Relaxed structures from a DFT study of interstitial H in amorphous In-Ga oxide (In:Ga = 1:5)

They can include metastable forms and reference structures, such as a clean host or a free molecule. Learned potentials proposed many of the starting structures, and made any amorphous part.

A periodic cell (Ga60HIn12O108, charge +1), relaxed in HSE06:
181
Lattice="13.1346 0 0 0 13.1346 0 0 0 13.1346" pbc="T T T"
O 6.608 9.579 0.126
O 9.413 1.808 0.186
Ga 0.571 6.473 0.385
O 1.033 12.618 0.464
Ga 2.104 9.419 0.576
Ga 10.464 7.542 0.677
O 9.343 9.054 0.702
O 11.63 10.943 0.72
O 7.694 4.574 0.917
O 8.659 11.546 1.043
O 4.566 7.233 1.092
Ga 3.167 2.101 1.228
Ga 0.072 3.345 1.191
O 1.811 7.667 1.176
O 6.869 0.699 1.353
In 6.421 2.928 1.567
O 0.199 5.152 1.596
O 3.478 0.348 1.827
Ga 10.117 2.15 1.813
In 5.477 9.031 1.784
Ga 5.188 12.779 1.828
O 4.381 3.268 1.923
O 1.533 2.483 1.976
O 9.999 6.28 1.966
Ga 1.964 12.398 1.999
O 11.815 2.658 2.111
O 2.185 10.524 2.117
O 11.622 8.231 2.154
Ga 8.222 12.845 2.242
Ga 8.571 10.102 2.266
Ga 8.701 5.087 2.356
Ga 11.692 10.063 2.364
O 5.327 11.021 2.401
Ga 3.183 7.167 2.492
O 7.385 8.772 2.777
O 9.586 0.724 2.936
O 9.482 3.541 2.912
O 2.679 5.465 2.975
O 10.118 10.438 3.271
Ga 10.886 7.138 3.429
O 4.378 8.322 3.407
O 1.315 0.054 3.521
Ga 3.868 4.13 3.533
O 7.797 11.554 3.53
O 6.683 3.019 3.626
O 12.925 10.431 3.572
O 5.576 0.136 3.667
In 0.742 5.376 3.712
O 7.753 5.837 3.736
Ga 1.455 9.782 3.675
Ga 1.337 1.978 3.777
O 1.784 7.972 3.903
In 11.164 3.784 4.149
O 11.865 5.777 4.109
Ga 6.05 11.514 4.09
Ga 7.91 7.659 4.181
O 0.173 3.391 4.331
O 2.971 2.73 4.363
O 9.677 8.002 4.449
O 4.972 5.173 4.458
Ga 6.645 4.615 4.609
Ga 9.868 0.703 4.812
In 6.27 1.459 5.11
O 11.223 1.89 5.137
Ga 4.982 8.597 5.124
Ga 10.023 10.434 5.109
O 5.064 10.484 5.301
O 1.808 10.655 5.28
Ga 1.506 12.553 5.288
O 8.349 1.548 5.516
O 6.667 7.931 5.499
O 1.181 1.364 5.658
O 1.244 5.884 5.693
Ga 2.074 7.522 5.696
O 9.811 12.236 5.673
O 9.849 4.404 5.814
O 3.257 13.09 5.921
O 11.506 9.611 5.973
Ga 3.134 1.93 6.073
Ga 12.795 2.336 6.131
O 6.325 12.595 6.141
O 3.817 7.705 6.197
O 13.057 12.065 6.229
O 7.176 4.124 6.337
O 8.62 9.972 6.287
O 4.895 2.392 6.355
Ga 0.171 10.178 6.354
Ga 8.738 3.088 6.456
Ga 4.583 11.938 6.458
O 1.085 8.547 6.846
O 12.364 3.942 6.975
O 9.218 7.23 6.967
Ga 10.732 8.3 6.987
In 8.116 11.882 6.982
Ga 0.028 5.616 7.056
O 11.689 6.701 7.083
Ga 10.13 5.631 7.153
O 3.888 5.181 7.4
In 7.571 8.416 7.415
O 2.286 2.817 7.586
In 5.609 3.999 7.733
O 12.519 1.487 7.803
Ga 4.385 7.005 7.904
Ga 12.822 12.819 7.858
O 9.483 2.399 7.991
O 5.567 8.58 8.047
O 4.338 11.366 8.18
O 6.68 1.898 8.266
Ga 2.494 4.52 8.3
O 0.116 10.211 8.316
O 1.038 5.563 8.546
O 5.868 6.004 8.646
O 10.421 9.235 8.62
O 1.368 12.888 8.598
In 11.411 3.029 8.735
Ga 1.495 8.877 8.697
O 7.34 10.541 8.735
O 3.647 0.731 8.823
Ga 1.959 1.509 8.845
O 10.142 4.876 8.821
O 8.535 12.816 8.786
O 2.884 7.516 8.885
Ga 5.528 10.16 8.935
O 11.484 12.173 8.938
Ga 8.283 1.491 9.026
Ga 5.205 1.522 9.289
Ga 11.734 10.369 9.291
Ga 2.87 12.005 9.323
O 8.103 7.541 9.384
O 4.999 3.322 9.718
O 2.497 10.15 9.718
Ga 9.613 8.314 10.04
Ga 6.798 6.489 10.109
O 0.647 7.959 10.142
Ga 8.247 11.496 10.119
O 12.3 4.266 10.238
O 2.568 4.703 10.238
O 1.195 2.253 10.296
Ga 10.887 5.405 10.43
Ga 1.952 6.599 10.355
O 10.975 1.752 10.479
Ga 11.185 13.079 10.53
O 10.977 7.216 10.572
O 5.08 10.156 10.706
O 8.26 1.824 10.839
O 5.482 0.649 10.851
H 3.354 4.691 10.885
O 7.205 4.889 11.023
Ga 0.751 3.956 11.129
Ga 3.409 9.384 11.133
O 11.607 9.917 11.073
O 9.781 12.075 11.103
O 2.645 12.603 11.084
O 8.742 9.511 11.197
Ga 5.657 3.842 11.379
Ga 12.541 8.364 11.417
O 3.231 7.568 11.471
O 12.662 12.709 11.539
O 7.234 11.889 11.585
Ga 9.781 2.499 11.672
O 6.267 7.392 11.67
O 9.914 4.366 11.758
Ga 4.035 0.286 11.905
O 1.025 5.723 11.889
In 1.115 0.939 11.967
O 4.426 5.033 11.965
In 7.096 0.764 12.251
Ga 5.806 10.892 12.255
Ga 8.36 5.167 12.425
Ga 4.615 6.771 12.448
Ga 7.772 8.403 12.433
O 0.735 9.718 12.523
O 3.075 1.709 12.59
O 0.316 2.871 12.604
O 8.916 6.911 12.597
O 6.138 2.619 12.675
In 9.905 10.748 12.662
Ga 13.063 11.364 12.76
O 12.134 7.345 12.912
O 3.67 9.863 12.902
O 5.072 12.396 13.07

A periodic cell (Ga60HIn12O108, charge -1), relaxed in r2SCAN:
181
Lattice="13.1346 0 0 0 13.1346 0 0 0 13.1346" pbc="T T T"
O 9.268 1.868 0.207
O 6.653 9.567 0.155
Ga 0.549 6.477 0.412
O 1.084 12.604 0.438
Ga 2.093 9.417 0.581
Ga 10.472 7.541 0.748
O 11.624 10.981 0.679
O 9.403 9.07 0.825
O 7.763 4.542 1.004
Ga 0.084 3.288 1.097
O 8.623 11.54 1.081
Ga 3.219 2.092 1.157
O 4.568 7.318 1.16
O 1.789 7.676 1.2
O 6.876 0.69 1.37
O 11.933 2.184 1.649
In 6.459 2.92 1.557
O 0.079 5.105 1.552
O 3.51 0.322 1.754
Ga 10.174 2.142 1.789
In 5.503 9.077 1.836
Ga 5.223 12.779 1.799
O 1.596 2.501 1.904
O 4.421 3.204 1.955
Ga 1.998 12.374 1.977
O 10.011 6.354 2.101
O 2.273 10.513 2.13
O 11.704 8.262 2.234
Ga 8.601 10.104 2.316
Ga 11.722 10.108 2.321
Ga 8.21 12.846 2.277
Ga 8.765 5.085 2.441
O 5.379 11.053 2.444
Ga 3.175 7.222 2.52
O 9.747 3.605 2.901
O 2.679 5.479 2.864
O 7.427 8.784 2.874
O 9.531 0.781 2.954
O 10.169 10.494 3.277
O 12.993 10.617 3.438
O 1.352 0.055 3.487
Ga 3.844 4.149 3.477
Ga 10.957 7.193 3.513
O 4.359 8.38 3.45
O 5.552 0.187 3.649
O 6.764 3.082 3.629
In 0.739 5.311 3.588
O 7.823 11.591 3.623
Ga 1.296 1.977 3.684
Ga 1.45 9.82 3.672
O 7.791 5.872 3.808
O 1.765 8.012 3.896
O 0.072 3.359 4.091
O 11.923 5.831 4.195
Ga 6.052 11.583 4.15
O 2.889 2.801 4.336
Ga 7.946 7.693 4.311
O 4.941 5.228 4.382
In 11.129 3.902 4.464
Ga 6.608 4.673 4.622
O 9.75 7.992 4.607
Ga 9.775 0.787 4.819
In 6.217 1.523 5.089
O 11.192 1.874 5.117
Ga 10.156 10.634 5.102
Ga 4.929 8.643 5.169
O 5.016 10.53 5.324
O 1.785 10.664 5.303
Ga 1.466 12.563 5.269
O 1.119 1.375 5.579
O 8.28 1.617 5.55
O 1.23 5.859 5.553
O 6.633 8.033 5.553
Ga 2.034 7.504 5.683
O 9.793 12.348 5.729
O 3.21 0.01 5.887
O 9.653 4.496 5.866
O 11.568 9.663 5.888
Ga 3.066 1.991 6.031
Ga 12.74 2.233 6.13
O 6.288 12.634 6.105
O 3.771 7.696 6.207
O 13.029 12.083 6.245
O 4.827 2.435 6.322
O 8.866 9.926 6.285
O 7.041 4.182 6.371
Ga 0.181 10.169 6.412
Ga 8.589 3.152 6.525
Ga 4.532 12.003 6.454
O 12.204 3.923 6.701
Ga 10.425 8.368 6.659
Ga 12.957 5.678 6.759
O 11.47 6.749 6.834
O 8.946 7.202 6.95
O 1.049 8.511 6.86
In 8.071 11.822 6.977
Ga 9.966 5.715 7.229
O 3.77 5.176 7.392
O 2.197 2.836 7.52
In 7.432 8.474 7.531
O 12.47 1.487 7.815
In 5.476 3.999 7.801
Ga 4.287 6.949 7.947
Ga 12.816 12.808 7.901
O 9.463 2.474 7.995
O 4.187 11.342 8.122
Ga 2.25 4.613 8.224
O 5.401 8.479 8.171
O 6.637 2.051 8.262
O 0.742 5.585 8.266
O 7.107 10.482 8.341
O 0.113 10.227 8.355
O 10.527 8.99 8.516
O 1.394 12.893 8.553
In 11.425 3.092 8.724
O 5.786 5.948 8.73
Ga 1.427 8.79 8.742
O 8.356 12.925 8.737
O 3.699 0.74 8.785
Ga 2.031 1.523 8.805
O 10.168 4.928 8.861
O 2.773 7.419 8.902
Ga 5.388 10.157 8.87
Ga 8.239 1.588 9.019
O 11.452 12.18 8.961
Ga 11.624 10.32 9.211
Ga 5.218 1.545 9.344
H 9.407 10.648 9.334
Ga 2.813 11.947 9.322
O 8.062 7.54 9.448
O 2.493 10.081 9.732
O 4.917 3.308 9.826
Ga 9.623 8.312 10.019
O 2.355 4.726 10.089
Ga 8.55 11.658 10.095
O 1.164 2.18 10.216
Ga 6.769 6.456 10.158
O 0.652 7.904 10.226
O 12.336 4.263 10.258
O 11.025 1.799 10.485
Ga 10.941 5.409 10.489
Ga 2.033 6.558 10.498
Ga 11.289 13.128 10.573
O 10.957 7.208 10.66
O 5.101 10.19 10.686
O 5.589 0.554 10.81
O 8.274 1.881 10.822
Ga 0.886 3.975 11.032
O 11.568 9.926 11.028
O 7.174 4.858 11.081
O 2.714 12.554 11.072
Ga 3.447 9.383 11.159
O 8.816 9.353 11.349
Ga 12.497 8.364 11.428
O 9.843 12.388 11.37
Ga 5.54 3.854 11.475
O 3.342 7.553 11.483
O 7.391 11.844 11.517
O 12.811 12.684 11.451
Ga 9.803 2.486 11.691
O 6.28 7.38 11.725
O 9.936 4.36 11.791
Ga 4.136 0.211 11.874
In 1.21 0.949 11.935
O 1.054 5.747 11.966
Ga 5.97 10.869 12.182
In 7.203 0.746 12.259
O 4.535 4.987 12.417
O 3.199 1.673 12.52
O 0.536 2.912 12.528
Ga 8.357 5.113 12.469
Ga 4.658 6.754 12.549
Ga 7.788 8.318 12.502
O 0.707 9.709 12.541
O 6.141 2.557 12.676
In 9.872 10.742 12.654
Ga 13.081 11.379 12.739
O 8.912 6.842 12.765
O 3.653 9.875 12.916
O 12.115 7.374 12.968
O 5.192 12.337 13.039

A periodic cell (Ga60HIn12O108, charge -1), relaxed in r2SCAN:
181
Lattice="13.1346 0 0 0 13.1346 0 0 0 13.1346" pbc="T T T"
O 6.661 9.563 0.148
O 9.362 1.841 0.164
Ga 0.575 6.503 0.421
O 1.059 12.612 0.466
Ga 2.132 9.427 0.576
Ga 10.478 7.524 0.74
O 11.627 10.958 0.677
O 9.414 9.056 0.823
O 7.715 4.557 0.959
Ga 0.084 3.335 1.124
O 8.632 11.528 1.071
Ga 3.198 2.087 1.176
O 4.596 7.306 1.167
O 1.822 7.689 1.205
O 6.905 0.696 1.359
In 6.437 2.921 1.547
O 0.151 5.14 1.581
O 3.515 0.319 1.756
Ga 10.109 2.175 1.782
In 5.521 9.075 1.838
Ga 5.237 12.783 1.799
O 1.557 2.473 1.92
O 4.398 3.219 1.938
O 11.83 2.608 2.017
Ga 2.003 12.364 1.988
O 10.022 6.3 2.073
O 2.315 10.511 2.132
O 11.705 8.225 2.233
Ga 8.62 10.099 2.311
Ga 11.734 10.07 2.311
Ga 8.229 12.839 2.267
Ga 8.696 5.114 2.405
O 5.403 11.055 2.437
Ga 3.2 7.212 2.525
O 9.586 0.749 2.923
O 9.501 3.555 2.916
O 2.709 5.472 2.887
O 7.44 8.789 2.873
O 10.19 10.479 3.271
O 13.024 10.602 3.394
O 1.365 0.047 3.5
Ga 3.876 4.14 3.499
Ga 10.957 7.14 3.5
O 4.374 8.381 3.453
O 5.572 0.185 3.641
O 6.678 3.083 3.627
In 0.773 5.324 3.628
O 7.846 11.592 3.618
Ga 1.339 1.964 3.722
Ga 1.474 9.805 3.664
O 7.753 5.894 3.787
O 1.779 7.996 3.901
O 11.918 5.756 4.141
Ga 6.074 11.583 4.146
In 11.153 3.804 4.196
O 2.945 2.762 4.338
O 0.166 3.359 4.256
Ga 7.958 7.699 4.311
O 4.938 5.23 4.433
Ga 6.613 4.674 4.629
O 9.766 7.968 4.585
Ga 9.817 0.772 4.8
In 6.228 1.518 5.095
O 11.221 1.885 5.097
Ga 10.189 10.62 5.096
Ga 4.947 8.638 5.172
O 5.039 10.524 5.32
O 1.803 10.648 5.294
Ga 1.491 12.549 5.281
O 8.307 1.603 5.501
O 1.157 1.351 5.614
O 1.24 5.865 5.579
O 6.651 8.033 5.555
Ga 2.057 7.501 5.693
O 9.829 12.337 5.719
O 9.757 4.45 5.771
O 11.595 9.643 5.878
O 3.241 13.125 5.893
Ga 3.081 1.972 6.056
Ga 12.786 2.312 6.1
O 6.315 12.624 6.096
O 3.793 7.687 6.21
O 13.048 12.056 6.238
O 4.84 2.428 6.338
O 8.892 9.913 6.273
O 7.099 4.163 6.355
Ga 0.204 10.153 6.42
Ga 8.668 3.145 6.451
Ga 4.561 11.987 6.459
Ga 10.451 8.352 6.658
O 12.264 3.936 6.828
Ga 12.992 5.673 6.815
O 11.509 6.748 6.799
O 8.978 7.175 6.932
O 1.087 8.511 6.874
In 8.1 11.81 6.964
Ga 10.018 5.675 7.14
O 3.793 5.167 7.413
O 2.2 2.841 7.537
In 7.462 8.455 7.524
O 12.489 1.486 7.772
In 5.517 3.994 7.787
Ga 4.311 6.945 7.947
Ga 12.812 12.819 7.871
O 9.466 2.466 7.964
O 4.215 11.35 8.135
O 5.428 8.478 8.157
O 6.625 2.028 8.258
Ga 2.279 4.607 8.255
O 0.829 5.674 8.294
O 7.135 10.475 8.336
O 0.13 10.208 8.36
O 10.546 8.983 8.508
O 1.377 12.887 8.572
In 11.435 3.077 8.698
O 5.83 5.95 8.695
O 8.375 12.918 8.722
O 3.669 0.742 8.796
Ga 1.994 1.523 8.812
O 10.175 4.929 8.808
Ga 1.455 8.783 8.753
O 2.833 7.442 8.946
Ga 5.414 10.15 8.865
O 11.464 12.171 8.947
Ga 8.239 1.583 8.988
Ga 11.643 10.314 9.205
Ga 5.198 1.546 9.334
H 9.424 10.641 9.33
Ga 2.819 11.957 9.326
O 8.079 7.543 9.442
O 2.504 10.089 9.738
O 4.922 3.313 9.813
Ga 9.638 8.315 10.011
O 2.354 4.7 10.123
Ga 6.785 6.455 10.141
Ga 8.544 11.642 10.08
O 1.155 2.18 10.247
O 12.337 4.267 10.236
O 0.675 7.897 10.236
O 11.031 1.784 10.449
Ga 10.933 5.405 10.439
Ga 2.041 6.539 10.504
Ga 11.284 13.111 10.557
O 10.964 7.201 10.651
O 5.118 10.162 10.678
O 5.561 0.557 10.804
O 8.273 1.867 10.802
O 11.582 9.914 11.022
Ga 0.856 3.966 11.056
O 7.177 4.85 11.051
Ga 3.461 9.362 11.148
O 2.704 12.554 11.087
O 8.826 9.349 11.344
Ga 12.496 8.343 11.413
O 9.837 12.374 11.358
Ga 5.547 3.85 11.462
O 3.329 7.542 11.521
O 7.373 11.834 11.493
O 12.792 12.677 11.471
Ga 9.81 2.489 11.638
O 6.288 7.371 11.712
O 9.93 4.359 11.751
Ga 4.12 0.224 11.884
In 1.194 0.933 11.944
O 1.053 5.726 11.983
In 7.188 0.729 12.23
Ga 5.954 10.861 12.183
O 4.551 4.979 12.416
Ga 8.355 5.114 12.438
O 3.166 1.679 12.535
Ga 7.791 8.315 12.49
O 0.737 9.711 12.548
O 0.404 2.876 12.55
Ga 4.672 6.746 12.553
In 9.882 10.731 12.646
O 6.143 2.545 12.663
Ga 13.087 11.364 12.747
O 8.916 6.837 12.753
O 3.69 9.881 12.901
O 12.129 7.375 12.966
O 5.202 12.353 13.036

A periodic cell (Ga60HIn12O108, charge -1), relaxed in HSE06:
181
Lattice="13.1346 0 0 0 13.1346 0 0 0 13.1346" pbc="T T T"
O 6.657 9.552 0.141
O 9.291 1.873 0.203
Ga 0.561 6.473 0.41
O 1.095 12.616 0.444
Ga 2.099 9.417 0.572
O 11.632 10.982 0.684
Ga 10.482 7.54 0.756
O 9.438 9.074 0.841
O 7.78 4.531 1.006
Ga 0.103 3.28 1.094
O 4.571 7.34 1.148
O 8.644 11.529 1.08
Ga 3.228 2.075 1.167
O 1.799 7.675 1.193
O 6.879 0.678 1.353
O 0.112 5.095 1.546
O 11.942 2.188 1.634
In 6.461 2.923 1.553
O 3.527 0.31 1.762
Ga 10.189 2.14 1.786
In 5.541 9.062 1.845
Ga 5.235 12.759 1.793
O 1.609 2.495 1.911
O 4.426 3.195 1.954
Ga 2.006 12.377 1.981
O 10.021 6.347 2.1
O 2.279 10.518 2.119
O 11.709 8.255 2.244
Ga 8.625 10.103 2.322
Ga 11.725 10.098 2.319
Ga 8.218 12.842 2.259
Ga 8.779 5.078 2.44
O 5.395 11.036 2.439
Ga 3.186 7.228 2.516
O 9.528 0.783 2.945
O 9.769 3.604 2.898
O 2.686 5.489 2.879
O 7.453 8.777 2.869
O 10.185 10.485 3.29
O 4.405 8.351 3.447
O 13.005 10.615 3.416
O 1.369 0.058 3.492
Ga 3.845 4.146 3.47
Ga 10.964 7.181 3.513
O 5.576 0.174 3.639
O 6.772 3.068 3.616
In 0.745 5.291 3.583
O 7.83 11.585 3.599
Ga 1.305 1.975 3.69
Ga 1.462 9.834 3.664
O 7.797 5.86 3.803
O 1.81 8.041 3.891
O 0.076 3.352 4.082
Ga 6.067 11.573 4.141
O 11.931 5.812 4.174
O 2.893 2.803 4.341
Ga 7.959 7.682 4.306
O 4.957 5.202 4.372
In 11.136 3.898 4.465
Ga 6.62 4.654 4.613
O 9.758 7.965 4.611
Ga 9.774 0.791 4.809
In 6.232 1.508 5.074
O 11.192 1.875 5.11
Ga 10.19 10.645 5.11
Ga 4.945 8.635 5.167
O 5.02 10.526 5.309
O 1.782 10.676 5.293
Ga 1.475 12.569 5.273
O 8.285 1.628 5.539
O 1.218 5.887 5.528
O 1.122 1.378 5.581
O 6.657 8.046 5.55
Ga 2.052 7.512 5.672
O 9.785 12.353 5.717
O 3.221 0.01 5.891
O 9.667 4.49 5.869
O 11.592 9.664 5.891
Ga 3.088 1.989 6.029
Ga 12.736 2.223 6.126
O 6.308 12.615 6.088
O 3.79 7.682 6.201
O 4.853 2.423 6.304
O 8.916 9.924 6.289
O 13.047 12.084 6.259
O 7.05 4.174 6.365
Ga 0.201 10.17 6.417
Ga 4.548 11.998 6.443
Ga 8.598 3.153 6.523
O 12.214 3.916 6.69
Ga 12.963 5.674 6.745
Ga 10.429 8.385 6.666
O 11.482 6.754 6.82
O 1.088 8.525 6.856
O 8.964 7.21 6.973
In 8.084 11.801 6.974
Ga 9.986 5.721 7.216
O 3.789 5.158 7.406
O 2.227 2.821 7.525
In 7.432 8.454 7.533
O 12.458 1.485 7.81
In 5.494 3.99 7.796
Ga 4.297 6.933 7.945
Ga 12.826 12.813 7.907
O 9.454 2.479 8.001
O 4.199 11.345 8.112
Ga 2.262 4.601 8.224
O 0.756 5.567 8.24
O 5.406 8.457 8.181
O 6.634 2.043 8.279
O 7.083 10.455 8.264
O 0.135 10.214 8.355
O 10.543 9.001 8.525
O 1.404 12.896 8.553
In 11.421 3.084 8.718
O 5.812 5.937 8.716
Ga 1.448 8.779 8.739
O 8.365 12.912 8.726
O 3.712 0.736 8.8
Ga 2.05 1.517 8.813
O 10.192 4.923 8.841
O 2.781 7.4 8.899
Ga 5.386 10.144 8.851
Ga 8.239 1.573 9.013
O 11.48 12.169 8.979
Ga 11.658 10.31 9.216
H 9.341 10.613 9.328
Ga 2.821 11.942 9.313
Ga 5.219 1.551 9.364
O 8.073 7.552 9.459
O 2.524 10.07 9.713
O 4.939 3.316 9.828
Ga 9.641 8.319 10.024
O 2.346 4.722 10.086
Ga 6.785 6.451 10.146
Ga 8.575 11.68 10.112
O 1.183 2.171 10.221
O 12.336 4.247 10.248
O 0.67 7.905 10.23
O 11.02 1.789 10.481
Ga 10.945 5.397 10.476
Ga 2.044 6.552 10.499
Ga 11.307 13.124 10.583
O 10.962 7.193 10.658
O 5.123 10.185 10.673
O 5.579 0.569 10.834
O 8.285 1.849 10.819
Ga 0.884 3.97 11.028
O 11.575 9.902 11.02
O 7.185 4.867 11.086
Ga 3.468 9.375 11.144
O 2.715 12.549 11.06
Ga 12.505 8.351 11.427
O 8.842 9.342 11.37
O 9.872 12.359 11.37
Ga 5.555 3.865 11.477
O 3.361 7.547 11.466
O 7.395 11.864 11.514
O 12.819 12.693 11.473
Ga 9.803 2.482 11.684
O 6.288 7.372 11.711
O 9.93 4.356 11.771
Ga 4.129 0.186 11.883
In 1.22 0.949 11.936
O 1.056 5.746 11.96
Ga 5.989 10.865 12.172
In 7.191 0.757 12.255
O 4.555 4.994 12.42
O 3.201 1.644 12.538
O 0.554 2.907 12.526
Ga 8.366 5.115 12.473
Ga 4.668 6.76 12.545
Ga 7.786 8.306 12.484
O 0.702 9.718 12.555
O 6.165 2.574 12.679
In 9.889 10.729 12.667
O 8.909 6.843 12.784
Ga 13.093 11.389 12.76
O 3.64 9.875 12.889
O 12.124 7.372 12.971
O 5.189 12.313 13.036
